Relaxed structures from a DFT study of a Se vacancy near the interface of h-BN on monolayer WSe2

They can include metastable forms and reference structures, such as a clean host or a free molecule. Learned potentials proposed many of the starting structures, and made any amorphous part.

A periodic cell (B84N84Se31W16, charge -2), relaxed in HSE06+D3(BJ):
215
Lattice="13.1978 0 0 0 11.4296 0 0 0 16.7688" pbc="T T T"
Se 4.936 0.025 1.614
Se 1.741 0.097 1.633
Se 6.503 2.765 1.627
Se 9.899 2.808 1.576
Se 0.078 2.869 1.564
Se 1.64 5.59 1.569
Se 8.216 5.634 1.588
Se 11.548 5.667 1.586
Se 0.033 8.524 1.568
Se 3.314 8.528 1.587
Se 6.578 8.493 1.577
Se 9.904 8.514 1.57
Se 8.246 11.376 1.577
Se 11.584 11.389 1.56
Se 4.843 5.531 1.655
W 8.254 1.843 3.231
W 11.582 1.866 3.207
W 9.893 4.714 3.227
W 4.934 7.54 3.232
W 1.664 7.553 3.221
W 8.246 7.553 3.216
W 11.563 7.577 3.216
W 0.033 10.447 3.208
W 6.607 10.408 3.231
W 9.919 10.43 3.205
W 1.748 2.077 3.255
W 3.131 4.547 3.282
W 6.596 4.659 3.255
W 13.188 4.731 3.255
W 3.352 10.433 3.25
W 4.934 1.831 3.371
Se 1.672 0.028 4.839
Se 11.579 11.384 4.841
Se 0.014 2.802 4.888
Se 6.643 2.783 4.923
Se 9.921 2.793 4.859
Se 4.887 5.61 4.858
Se 1.647 5.676 4.91
Se 8.239 5.656 4.877
Se 11.528 5.688 4.883
Se 0.024 8.541 4.854
Se 3.306 8.51 4.873
Se 6.598 8.488 4.866
Se 9.906 8.527 4.851
Se 4.989 11.327 4.928
Se 8.272 11.363 4.861
Se 3.343 2.78 5.034
N 6.286 0.01 8.301
N 12.885 0.01 8.283
B 2.515 0.554 8.295
B 9.113 0.554 8.276
N 3.928 0.827 8.311
N 10.527 0.827 8.279
B 0.158 1.371 8.287
B 6.756 1.371 8.294
N 1.572 1.644 8.302
N 8.171 1.643 8.284
B 4.399 2.188 8.33
B 10.998 2.188 8.293
N 5.813 2.459 8.328
N 12.412 2.459 8.308
B 2.045 3.004 8.315
B 8.643 3.004 8.287
N 10.056 3.277 8.312
B 6.285 3.819 8.307
B 12.885 3.819 8.297
N 1.101 4.092 8.305
N 7.7 4.092 8.292
B 3.93 4.636 8.328
B 10.528 4.636 8.294
N 5.344 4.908 8.325
N 11.943 4.908 8.304
B 1.572 5.453 8.292
B 8.171 5.453 8.275
N 2.987 5.725 8.309
N 9.586 5.725 8.284
B 5.813 6.268 8.287
B 12.413 6.269 8.281
N 0.628 6.542 8.296
N 7.227 6.542 8.287
B 3.457 7.085 8.29
B 10.056 7.086 8.273
N 4.871 7.358 8.287
N 11.47 7.358 8.273
B 1.1 7.902 8.298
B 7.698 7.902 8.29
N 2.514 8.173 8.307
N 9.113 8.174 8.291
B 5.343 8.719 8.288
B 11.943 8.719 8.275
N 0.158 8.992 8.309
N 6.757 8.992 8.313
B 2.986 9.534 8.294
B 9.585 9.534 8.279
N 4.4 9.807 8.293
N 10.999 9.807 8.27
B 0.631 10.351 8.292
B 7.229 10.351 8.298
N 2.044 10.622 8.308
N 8.643 10.622 8.298
B 4.871 11.168 8.288
B 11.471 11.168 8.265
N 3.458 3.277 8.366
B 6.281 0.005 11.636
B 12.88 0.005 11.628
N 2.51 0.549 11.642
N 9.109 0.549 11.625
B 3.924 0.821 11.645
B 10.523 0.821 11.624
N 0.153 1.365 11.633
N 6.752 1.365 11.637
B 1.567 1.638 11.641
B 8.166 1.638 11.631
N 4.395 2.182 11.649
N 10.994 2.182 11.626
B 5.809 2.454 11.644
B 12.408 2.454 11.631
N 2.038 2.998 11.647
N 8.637 2.998 11.629
B 3.453 3.27 11.648
B 10.051 3.27 11.627
N 6.281 3.815 11.642
N 12.88 3.815 11.633
B 1.096 4.087 11.64
B 7.694 4.087 11.634
N 3.924 4.631 11.649
N 10.523 4.631 11.625
B 5.338 4.903 11.644
B 11.937 4.903 11.628
N 1.567 5.447 11.639
N 8.166 5.447 11.629
B 2.981 5.719 11.643
B 9.58 5.719 11.625
N 5.809 6.264 11.638
N 12.408 6.264 11.626
B 0.625 6.536 11.632
B 7.223 6.536 11.631
N 3.453 7.08 11.639
N 10.052 7.08 11.621
B 4.867 7.352 11.637
B 11.466 7.352 11.622
N 1.096 7.897 11.63
N 7.695 7.896 11.626
B 2.51 8.169 11.635
B 9.109 8.169 11.622
N 5.338 8.713 11.634
N 11.937 8.713 11.621
B 0.153 8.985 11.626
B 6.752 8.985 11.63
N 2.981 9.529 11.636
N 9.58 9.529 11.62
B 4.395 9.802 11.637
B 10.994 9.802 11.621
N 0.624 10.346 11.629
N 7.223 10.346 11.629
B 2.039 10.618 11.635
B 8.637 10.618 11.625
N 4.867 11.162 11.64
N 11.466 11.162 11.622
B 10.99 2.168 14.946
N 12.404 2.438 14.948
N 10.048 3.257 14.924
B 10.52 4.616 14.946
N 11.934 4.888 14.941
B 7.69 7.882 14.949
N 9.104 8.153 14.936
N 0.15 8.972 14.923
N 6.748 8.972 14.931
B 9.576 9.514 14.948
N 8.635 10.602 14.937
B 2.506 0.533 15.002
B 9.105 0.534 14.961
N 3.919 0.806 15.003
N 10.518 0.807 14.951
B 0.15 1.351 14.976
B 6.748 1.351 14.984
N 1.563 1.623 14.997
N 8.163 1.623 14.969
B 4.391 2.167 15.015
N 5.805 2.438 14.979
B 2.035 2.984 15.019
B 8.635 2.984 14.965
N 3.449 3.256 15.029
B 6.277 3.799 14.989
B 12.876 3.799 14.969
N 1.092 4.072 14.989
N 7.692 4.072 14.975
B 3.921 4.616 15.014
N 5.336 4.887 14.982
B 1.563 5.433 14.997
B 8.163 5.433 14.978
N 2.979 5.705 14.994
N 9.578 5.705 14.956
B 5.805 6.248 14.989
B 12.405 6.249 14.963
N 0.62 6.522 14.961
N 7.219 6.522 14.966
B 3.449 7.065 14.988
B 10.048 7.066 14.959
N 4.863 7.338 14.985
N 11.462 7.338 14.958
B 1.091 7.882 14.952
N 2.505 8.153 14.954
B 5.335 8.699 14.973
B 11.934 8.699 14.952
B 2.978 9.514 14.973
N 4.392 9.786 14.978
N 10.991 9.787 14.952
B 0.622 10.331 14.953
B 7.22 10.331 14.951
N 2.035 10.602 14.96
B 4.863 11.148 14.999
B 11.462 11.148 14.964
N 6.278 11.42 14.973
N 12.877 11.42 14.956

A periodic cell (B84N84Se31W16, charge -2), relaxed in HSE06+D3(BJ):
215
Lattice="13.1978 0 0 0 11.4296 0 0 0 16.7688" pbc="T T T"
Se 2.395 0.591 1.557
Se 12.254 0.578 1.574
Se 5.749 0.728 1.63
Se 8.944 0.656 1.611
Se 0.709 3.439 1.573
Se 10.51 3.396 1.626
Se 4.088 3.501 1.562
Se 5.649 6.223 1.566
Se 2.358 6.299 1.584
Se 12.224 6.266 1.586
Se 0.714 9.146 1.568
Se 10.586 9.125 1.574
Se 4.04 9.156 1.565
Se 7.322 9.16 1.585
Se 8.851 6.162 1.653
W 2.392 2.498 3.204
W 12.262 2.474 3.228
W 0.703 5.345 3.224
W 2.373 8.209 3.214
W 5.672 8.184 3.219
W 8.942 8.172 3.23
W 12.254 8.185 3.213
W 10.615 11.039 3.228
W 0.729 11.061 3.202
W 4.042 11.079 3.205
W 7.36 11.064 3.248
W 5.759 2.708 3.252
W 7.139 5.181 3.281
W 10.604 5.291 3.252
W 3.999 5.363 3.253
W 8.94 2.461 3.369
Se 2.39 0.586 4.838
Se 5.68 0.66 4.836
Se 0.716 9.159 4.849
Se 8.997 0.529 4.926
Se 12.28 0.565 4.859
Se 0.731 3.424 4.856
Se 4.024 3.434 4.885
Se 10.65 3.414 4.92
Se 8.895 6.242 4.856
Se 2.338 6.319 4.88
Se 5.655 6.309 4.908
Se 12.247 6.288 4.875
Se 7.314 9.142 4.871
Se 10.606 9.119 4.864
Se 4.031 9.173 4.852
Se 7.351 3.412 5.032
B 2.323 0.377 8.262
B 8.921 0.377 8.285
N 3.737 0.649 8.28
N 10.336 0.649 8.297
B 6.564 1.193 8.293
B 13.163 1.193 8.273
N 1.379 1.466 8.276
N 7.978 1.466 8.309
B 4.208 2.01 8.284
B 10.806 2.01 8.291
N 5.622 2.282 8.299
N 12.221 2.282 8.28
B 1.851 2.826 8.291
B 8.449 2.827 8.328
N 3.264 3.097 8.307
N 9.863 3.097 8.326
B 6.095 3.642 8.312
B 12.692 3.643 8.283
N 0.908 3.915 8.308
B 3.737 4.457 8.295
B 10.335 4.458 8.304
N 5.151 4.73 8.303
N 11.75 4.731 8.289
B 1.381 5.275 8.29
B 7.979 5.274 8.324
N 2.795 5.546 8.3
N 9.393 5.546 8.321
B 5.622 6.091 8.289
B 12.22 6.092 8.272
N 0.438 6.364 8.281
N 7.037 6.363 8.306
B 3.265 6.907 8.278
B 9.863 6.907 8.284
N 4.678 7.18 8.294
N 11.277 7.18 8.285
B 0.908 7.724 8.27
B 7.507 7.724 8.288
N 2.322 7.997 8.27
N 8.921 7.997 8.284
B 5.15 8.541 8.296
B 11.748 8.541 8.288
N 6.563 8.812 8.307
N 13.162 8.812 8.29
B 2.795 9.357 8.272
B 9.393 9.357 8.286
N 4.208 9.63 8.306
N 10.807 9.63 8.31
B 0.437 10.173 8.276
B 7.036 10.173 8.292
N 1.851 10.445 8.267
N 8.45 10.445 8.291
B 4.681 10.99 8.289
B 11.278 10.99 8.294
N 6.094 11.261 8.305
N 12.693 11.261 8.295
N 7.508 3.916 8.363
N 2.317 0.371 11.619
N 8.916 0.371 11.637
B 3.731 0.643 11.625
B 10.33 0.643 11.633
N 6.559 1.188 11.639
N 13.158 1.188 11.621
B 1.374 1.46 11.621
B 7.973 1.46 11.642
N 4.202 2.004 11.63
N 10.801 2.004 11.634
B 5.617 2.276 11.638
B 12.215 2.276 11.627
N 1.846 2.82 11.622
N 8.445 2.82 11.646
B 3.26 3.093 11.627
B 9.858 3.093 11.641
N 6.088 3.637 11.644
N 12.687 3.637 11.626
B 0.903 3.909 11.623
B 7.502 3.909 11.645
N 3.731 4.453 11.63
N 10.33 4.453 11.639
B 5.145 4.725 11.637
B 11.744 4.725 11.63
N 1.374 5.27 11.622
N 7.973 5.27 11.646
B 2.788 5.542 11.625
B 9.387 5.542 11.641
N 5.617 6.086 11.636
N 12.215 6.086 11.626
B 0.432 6.358 11.622
B 7.031 6.358 11.64
N 3.26 6.902 11.623
N 9.859 6.902 11.635
B 4.674 7.175 11.629
B 11.273 7.175 11.628
N 0.903 7.719 11.618
N 7.502 7.719 11.636
B 2.317 7.991 11.619
B 8.916 7.991 11.634
N 5.145 8.535 11.627
N 11.744 8.535 11.623
B 6.559 8.808 11.632
B 13.158 8.807 11.619
N 2.788 9.352 11.618
N 9.387 9.352 11.631
B 4.203 9.624 11.623
B 10.801 9.624 11.627
N 0.432 10.168 11.617
N 7.031 10.168 11.632
B 1.846 10.44 11.617
B 8.445 10.44 11.634
N 4.674 10.985 11.626
N 11.273 10.985 11.626
B 6.088 11.257 11.632
B 12.687 11.257 11.621
N 1.369 1.446 14.947
B 1.841 2.807 14.942
N 3.254 3.077 14.943
N 0.899 3.896 14.922
B 1.371 5.255 14.944
N 2.785 5.527 14.939
B 5.14 8.521 14.948
B 11.739 8.521 14.946
N 6.554 8.792 14.949
N 13.153 8.792 14.931
B 2.785 9.338 14.95
N 4.198 9.611 14.921
N 10.797 9.611 14.929
B 0.427 10.153 14.945
N 1.841 10.426 14.949
B 11.268 10.97 14.949
N 12.683 11.241 14.934
B 2.313 0.357 14.962
B 8.911 0.357 14.996
N 3.728 0.629 14.954
N 10.327 0.629 14.97
B 6.554 1.173 14.998
B 13.153 1.173 14.959
N 7.968 1.445 14.998
B 4.198 1.99 14.973
B 10.796 1.99 14.981
N 5.611 2.262 14.995
N 12.211 2.262 14.966
B 8.439 2.806 15.011
N 9.853 3.077 14.975
B 6.083 3.623 15.016
B 12.683 3.623 14.963
N 7.497 3.895 15.026
B 3.727 4.438 14.965
B 10.325 4.438 14.986
N 5.141 4.711 14.987
N 11.74 4.711 14.972
B 7.97 5.255 15.012
N 9.384 5.526 14.98
B 5.612 6.072 14.994
B 12.211 6.072 14.975
N 0.428 6.344 14.954
N 7.027 6.344 14.992
B 3.256 6.888 14.96
B 9.854 6.887 14.986
N 4.668 7.161 14.957
N 11.268 7.161 14.963
B 0.898 7.705 14.956
B 7.497 7.704 14.985
N 2.313 7.977 14.955
N 8.912 7.977 14.982
B 9.383 9.338 14.971
B 7.026 10.153 14.969
N 8.44 10.425 14.975
B 4.67 10.97 14.95
N 6.084 11.241 14.957

A periodic cell (B84N84Se31W16, charge +1, net moment 1 μB), relaxed in HSE06+D3(BJ):
215
Lattice="13.1978 0 0 0 11.4296 0 0 0 16.7688" pbc="T T T"
Se 8.345 0.308 1.574
Se 11.675 0.305 1.56
Se 1.81 0.396 1.605
Se 5.01 0.388 1.607
Se 0.211 3.16 1.617
Se 6.611 3.165 1.608
Se 10.03 3.175 1.559
Se 1.815 5.936 1.614
Se 5.001 5.947 1.616
Se 8.339 6.005 1.588
Se 11.687 6.003 1.592
Se 0.133 8.874 1.58
Se 3.4 8.895 1.583
Se 6.684 8.85 1.561
Se 10.014 8.865 1.567
W 8.384 2.235 3.208
W 11.669 2.198 3.22
W 10.008 5.061 3.225
W 1.778 7.91 3.231
W 5.036 7.926 3.23
W 8.354 7.928 3.219
W 11.666 7.922 3.222
W 6.693 10.746 3.21
W 0.125 10.804 3.219
W 3.407 10.811 3.248
W 10.011 10.782 3.206
W 1.869 2.268 3.301
W 4.909 2.296 3.26
W 3.409 4.95 3.304
W 0.146 5.053 3.257
W 6.68 5.056 3.25
Se 8.349 0.306 4.84
Se 1.751 0.337 4.898
Se 5.066 0.344 4.867
Se 11.661 0.298 4.864
Se 0.126 3.134 4.895
Se 6.679 3.135 4.867
Se 10.019 3.157 4.875
Se 1.791 6.013 4.909
Se 5.027 6.019 4.899
Se 8.357 6.021 4.874
Se 11.663 6.021 4.877
Se 0.119 8.885 4.863
Se 3.402 8.883 4.883
Se 6.699 8.868 4.876
Se 10.01 8.88 4.864
Se 3.404 3.166 5.041
B 2.48 0.444 8.294
B 9.079 0.444 8.264
N 3.894 0.717 8.294
N 10.492 0.717 8.264
B 0.124 1.261 8.284
B 6.722 1.261 8.275
N 1.538 1.534 8.296
N 8.136 1.534 8.263
B 4.365 2.077 8.32
B 10.964 2.077 8.285
N 5.779 2.349 8.288
N 12.378 2.349 8.28
B 2.009 2.894 8.325
B 8.608 2.894 8.281
N 10.022 3.166 8.296
B 6.251 3.71 8.288
B 12.85 3.709 8.289
N 1.067 3.982 8.3
N 7.665 3.983 8.27
B 3.895 4.526 8.325
B 10.494 4.526 8.284
N 5.308 4.798 8.296
N 11.908 4.798 8.276
B 1.538 5.343 8.299
B 8.137 5.343 8.271
N 2.953 5.614 8.3
N 9.551 5.614 8.264
B 5.779 6.159 8.287
B 12.378 6.159 8.278
N 0.594 6.431 8.284
N 7.193 6.431 8.273
B 3.423 6.975 8.29
B 10.022 6.975 8.265
N 4.837 7.248 8.283
N 11.436 7.248 8.266
B 1.066 7.792 8.295
B 7.665 7.792 8.282
N 2.48 8.063 8.281
N 9.079 8.063 8.26
B 5.309 8.609 8.291
B 11.908 8.609 8.282
N 0.124 8.88 8.303
N 6.723 8.881 8.298
B 2.952 9.424 8.283
B 9.551 9.424 8.262
N 4.366 9.697 8.278
N 10.965 9.697 8.262
B 0.595 10.24 8.29
B 7.194 10.241 8.28
N 2.009 10.513 8.282
N 8.608 10.513 8.258
B 4.837 11.058 8.284
B 11.436 11.058 8.268
N 6.252 11.329 8.271
N 12.851 11.329 8.271
N 3.423 3.166 8.355
N 2.48 0.448 11.642
N 9.079 0.448 11.623
B 3.894 0.72 11.644
B 10.493 0.72 11.623
N 0.123 1.264 11.635
N 6.722 1.264 11.634
B 1.537 1.536 11.643
B 8.136 1.536 11.628
N 4.366 2.08 11.648
N 10.964 2.08 11.626
B 5.779 2.353 11.642
B 12.379 2.353 11.633
N 2.009 2.897 11.649
N 8.608 2.897 11.627
B 3.423 3.169 11.649
B 10.022 3.169 11.626
N 6.251 3.713 11.64
N 12.85 3.713 11.636
B 1.066 3.985 11.643
B 7.665 3.985 11.632
N 3.894 4.53 11.649
N 10.493 4.53 11.626
B 5.308 4.802 11.643
B 11.907 4.802 11.63
N 1.537 5.346 11.643
N 8.136 5.346 11.628
B 2.951 5.618 11.645
B 9.55 5.618 11.625
N 5.78 6.162 11.637
N 12.379 6.162 11.629
B 0.595 6.435 11.635
B 7.194 6.435 11.63
N 3.423 6.979 11.641
N 10.022 6.979 11.622
B 4.837 7.251 11.637
B 11.436 7.251 11.624
N 1.066 7.795 11.633
N 7.665 7.795 11.625
B 2.48 8.067 11.637
B 9.079 8.067 11.622
N 5.308 8.612 11.633
N 11.907 8.612 11.623
B 0.123 8.884 11.629
B 6.722 8.884 11.628
N 2.951 9.428 11.636
N 9.55 9.428 11.62
B 4.365 9.7 11.636
B 10.964 9.7 11.621
N 0.595 10.245 11.631
N 7.194 10.245 11.626
B 2.009 10.517 11.636
B 8.608 10.517 11.622
N 4.837 11.061 11.638
N 11.436 11.061 11.623
B 6.251 11.333 11.633
B 12.85 11.333 11.629
N 10.024 3.166 14.939
N 0.125 8.881 14.94
N 6.724 8.881 14.941
B 2.481 0.445 15
B 9.081 0.445 14.966
N 3.895 0.716 15.009
N 10.494 0.717 14.966
B 0.125 1.261 14.986
B 6.724 1.261 14.989
N 1.539 1.534 15.007
N 8.138 1.534 14.977
B 4.367 2.077 15.02
B 10.966 2.078 14.957
N 5.781 2.349 15.009
N 12.38 2.349 14.986
B 2.011 2.894 15.02
B 8.61 2.894 14.961
N 3.425 3.166 15.042
B 6.253 3.71 15
B 12.852 3.71 14.987
N 1.068 3.983 15.008
N 7.668 3.983 14.987
B 3.896 4.526 15.022
B 10.495 4.526 14.958
N 5.311 4.798 15.01
N 11.909 4.798 14.977
B 1.539 5.343 15.002
B 8.139 5.343 14.976
N 2.954 5.615 15.012
N 9.553 5.615 14.974
B 5.781 6.159 14.989
B 12.38 6.16 14.977
N 0.596 6.432 14.988
N 7.195 6.432 14.976
B 3.425 6.976 14.994
B 10.024 6.976 14.969
N 4.839 7.249 14.993
N 11.437 7.249 14.973
B 1.067 7.792 14.966
B 7.666 7.792 14.954
N 2.481 8.064 14.986
N 9.08 8.064 14.967
B 5.31 8.609 14.966
B 11.91 8.609 14.953
B 2.953 9.425 14.982
B 9.553 9.425 14.962
N 4.368 9.697 14.983
N 10.967 9.698 14.964
B 0.597 10.241 14.961
B 7.196 10.241 14.959
N 2.011 10.513 14.987
N 8.61 10.513 14.968
B 4.838 11.058 14.989
B 11.438 11.058 14.964
N 6.253 11.329 14.99
N 12.852 11.33 14.974

A periodic cell (B84N84Se31W16, charge -2), relaxed in HSE06+D3(BJ):
215
Lattice="13.1978 0 0 0 11.4296 0 0 0 16.7688" pbc="T T T"
Se 8.32 0.018 1.572
Se 11.657 0.03 1.556
Se 5.01 0.096 1.609
Se 1.814 0.169 1.629
Se 6.577 2.836 1.62
Se 0.15 2.938 1.559
Se 9.974 2.879 1.572
Se 4.919 5.601 1.649
Se 1.714 5.658 1.564
Se 8.29 5.704 1.583
Se 11.622 5.738 1.582
Se 0.108 8.595 1.563
Se 3.387 8.598 1.581
Se 6.653 8.564 1.572
Se 9.977 8.584 1.565
W 8.327 1.914 3.226
W 11.655 1.936 3.203
W 9.968 4.785 3.223
W 1.739 7.622 3.216
W 5.008 7.611 3.227
W 8.32 7.623 3.211
W 11.638 7.648 3.212
W 0.107 10.518 3.204
W 3.424 10.503 3.244
W 6.681 10.479 3.225
W 9.992 10.5 3.2
W 1.817 2.149 3.252
W 3.207 4.615 3.276
W 6.671 4.728 3.25
W 0.063 4.8 3.251
W 5.009 1.905 3.365
Se 11.652 0.024 4.837
Se 1.746 0.099 4.834
Se 0.099 8.611 4.849
Se 9.979 8.597 4.847
Se 8.345 0.004 4.856
Se 0.086 2.872 4.886
Se 6.716 2.853 4.918
Se 9.995 2.864 4.854
Se 1.722 5.745 4.904
Se 4.961 5.681 4.852
Se 8.313 5.726 4.873
Se 11.603 5.759 4.878
Se 3.379 8.58 4.868
Se 6.672 8.559 4.86
Se 5.062 11.399 4.921
Se 3.417 2.849 5.029
B 2.493 0.533 8.289
B 9.091 0.533 8.271
N 3.906 0.806 8.305
N 10.505 0.806 8.274
B 0.137 1.35 8.281
B 6.734 1.35 8.29
N 1.55 1.622 8.297
N 8.149 1.622 8.281
B 4.377 2.167 8.325
B 10.977 2.166 8.287
N 5.791 2.437 8.32
N 12.39 2.437 8.298
B 2.023 2.983 8.313
B 8.621 2.983 8.285
N 10.034 3.255 8.311
B 6.263 3.798 8.301
B 12.863 3.798 8.29
N 1.079 4.071 8.301
N 7.678 4.071 8.291
B 3.908 4.614 8.326
B 10.507 4.615 8.291
N 5.322 4.886 8.32
N 11.921 4.886 8.297
B 1.551 5.432 8.288
B 8.149 5.432 8.273
N 2.965 5.703 8.307
N 9.564 5.704 8.283
B 5.792 6.247 8.282
B 12.391 6.247 8.276
N 0.607 6.52 8.29
N 7.206 6.52 8.283
B 3.436 7.064 8.285
B 10.034 7.064 8.268
N 4.85 7.337 8.283
N 11.449 7.337 8.27
B 1.078 7.881 8.292
B 7.676 7.881 8.285
N 2.492 8.152 8.297
N 9.091 8.152 8.283
B 5.321 8.697 8.285
B 11.921 8.698 8.273
N 0.136 8.97 8.307
N 6.735 8.97 8.312
B 2.964 9.513 8.285
B 9.563 9.513 8.272
N 4.378 9.786 8.288
N 10.978 9.786 8.267
B 0.609 10.33 8.288
B 7.207 10.33 8.296
N 2.022 10.601 8.3
N 8.621 10.601 8.292
B 4.85 11.147 8.284
B 11.449 11.147 8.261
N 6.265 11.419 8.3
N 12.864 11.419 8.28
N 3.436 3.255 8.366
N 2.488 0.53 11.637
N 9.087 0.53 11.62
B 3.902 0.802 11.64
B 10.501 0.802 11.619
N 0.132 1.346 11.628
N 6.73 1.346 11.633
B 1.546 1.619 11.637
B 8.144 1.619 11.626
N 4.374 2.163 11.645
N 10.973 2.163 11.621
B 5.787 2.435 11.64
B 12.387 2.435 11.626
N 2.017 2.979 11.642
N 8.616 2.979 11.625
B 3.431 3.251 11.644
B 10.03 3.251 11.622
N 6.259 3.796 11.638
N 12.858 3.796 11.628
B 1.074 4.068 11.636
B 7.673 4.068 11.629
N 3.902 4.612 11.645
N 10.501 4.612 11.62
B 5.316 4.884 11.64
B 11.915 4.884 11.623
N 1.546 5.428 11.635
N 8.144 5.428 11.625
B 2.96 5.7 11.639
B 9.558 5.7 11.62
N 5.788 6.245 11.634
N 12.386 6.245 11.621
B 0.603 6.517 11.627
B 7.202 6.517 11.627
N 3.431 7.061 11.634
N 10.03 7.061 11.616
B 4.845 7.333 11.633
B 11.444 7.333 11.617
N 1.074 7.878 11.625
N 7.673 7.878 11.622
B 2.488 8.15 11.63
B 9.087 8.15 11.618
N 5.316 8.694 11.63
N 11.915 8.694 11.616
B 0.132 8.966 11.621
B 6.73 8.966 11.625
N 2.96 9.511 11.631
N 9.559 9.51 11.616
B 4.374 9.783 11.632
B 10.972 9.783 11.616
N 0.603 10.327 11.624
N 7.202 10.327 11.624
B 2.017 10.599 11.631
B 8.616 10.599 11.62
N 4.845 11.143 11.636
N 11.444 11.143 11.617
B 6.259 11.415 11.632
B 12.858 11.415 11.623
N 10.499 0.793 14.947
B 10.971 2.154 14.943
N 12.384 2.424 14.948
N 10.029 3.242 14.917
B 10.501 4.602 14.939
N 11.915 4.873 14.938
N 9.559 5.691 14.949
B 1.072 7.868 14.948
B 7.671 7.868 14.946
N 9.085 8.139 14.936
B 11.915 8.685 14.945
N 0.13 8.957 14.915
N 6.729 8.957 14.923
B 9.557 9.5 14.946
N 10.972 9.773 14.946
B 0.603 10.317 14.946
B 7.201 10.317 14.945
N 8.615 10.588 14.934
N 12.858 11.405 14.949
B 2.486 0.519 14.999
B 9.086 0.52 14.957
N 3.9 0.792 15
B 0.131 1.337 14.972
B 6.729 1.336 14.98
N 1.544 1.609 14.992
N 8.144 1.609 14.963
B 4.372 2.152 15.014
N 5.786 2.424 14.98
B 2.016 2.97 15.014
B 8.615 2.97 14.959
N 3.43 3.242 15.025
B 6.258 3.784 14.988
B 12.857 3.785 14.967
N 1.073 4.058 14.985
N 7.673 4.058 14.97
B 3.902 4.602 15.009
N 5.316 4.873 14.979
B 1.544 5.419 14.992
B 8.143 5.419 14.973
N 2.959 5.691 14.988
B 5.786 6.234 14.985
B 12.386 6.234 14.959
N 0.601 6.508 14.957
N 7.2 6.507 14.962
B 3.43 7.051 14.984
B 10.029 7.051 14.955
N 4.844 7.324 14.98
N 11.443 7.324 14.951
N 2.486 8.139 14.954
B 5.316 8.684 14.966
B 2.958 9.499 14.972
N 4.373 9.772 14.973
N 2.016 10.587 14.958
B 4.844 11.133 14.993
B 11.443 11.134 14.958
N 6.259 11.405 14.966
